Relaxed crystal structures

TiMo2C2 (C2/c), relaxed in r2SCAN:
{"group": "C2/c", "cell": {"a": 5.291, "b": 8.955, "c": 5.257, "beta": 110.03}, "sites": [["Ti", "4e", 0, 0.0796, 0.25], ["Mo", "4e", 0, 0.4257, 0.25], ["Mo", "4e", 0, 0.7495, 0.25], ["C", "8f", 0.2453, 0.0808, 0.9975]]}

Mo2OsB2 (Pnnm), relaxed in r2SCAN:
{"group": "Pnnm", "cell": {"a": 7.539, "b": 9.607, "c": 3.063}, "sites": [["Mo", "4g", 0.0759, 0.1392, 0], ["Mo", "4g", 0.3074, 0.8687, 0], ["Os", "4g", 0.1184, 0.6064, 0], ["B", "4g", 0.3782, 0.2664, 0], ["B", "4g", 0.3855, 0.4602, 0]]}

Mo2NiB2 (Immm), relaxed in r2SCAN:
{"group": "Immm", "cell": {"a": 3.178, "b": 4.54, "c": 7.079}, "sites": [["Mo", "4i", 0, 0, 0.3004], ["Ni", "2b", 0, 0.5, 0.5], ["B", "4g", 0, 0.297, 0]]}

Mo2CoB2 (Immm), relaxed in r2SCAN:
{"group": "Immm", "cell": {"a": 3.154, "b": 4.538, "c": 7.08}, "sites": [["Mo", "4i", 0, 0, 0.2993], ["Co", "2b", 0, 0.5, 0.5], ["B", "4g", 0, 0.2943, 0]]}

Mo2RuB2 (Pnnm), relaxed in r2SCAN:
{"group": "Pnnm", "cell": {"a": 7.473, "b": 9.578, "c": 3.077}, "sites": [["Mo", "4g", 0.0775, 0.1389, 0], ["Mo", "4g", 0.3075, 0.8693, 0], ["Ru", "4g", 0.1187, 0.6069, 0], ["B", "4g", 0.3788, 0.2662, 0], ["B", "4g", 0.3857, 0.46, 0]]}

Ti2TaMo2 (R-3m), relaxed in OFR2:
{"group": "R-3m", "cell": {"a": 4.482, "c": 13.927}, "sites": [["Ti", "6c", 0, 0, 0.2099], ["Ta", "3a", 0, 0, 0], ["Mo", "6c", 0, 0, 0.4065]]}

Nb2SbS2 (P21/m), relaxed in r2SCAN:
{"group": "P2_1/m", "cell": {"a": 6.784, "b": 3.427, "c": 9.323, "beta": 106.02}, "sites": [["Nb", "2e", 0.1269, 0.25, 0.1335], ["Nb", "2e", 0.3389, 0.25, 0.5137], ["Sb", "2e", 0.0021, 0.25, 0.6562], ["S", "2e", 0.4978, 0.25, 0.3053], ["S", "2e", 0.7586, 0.25, 0.0083]]}
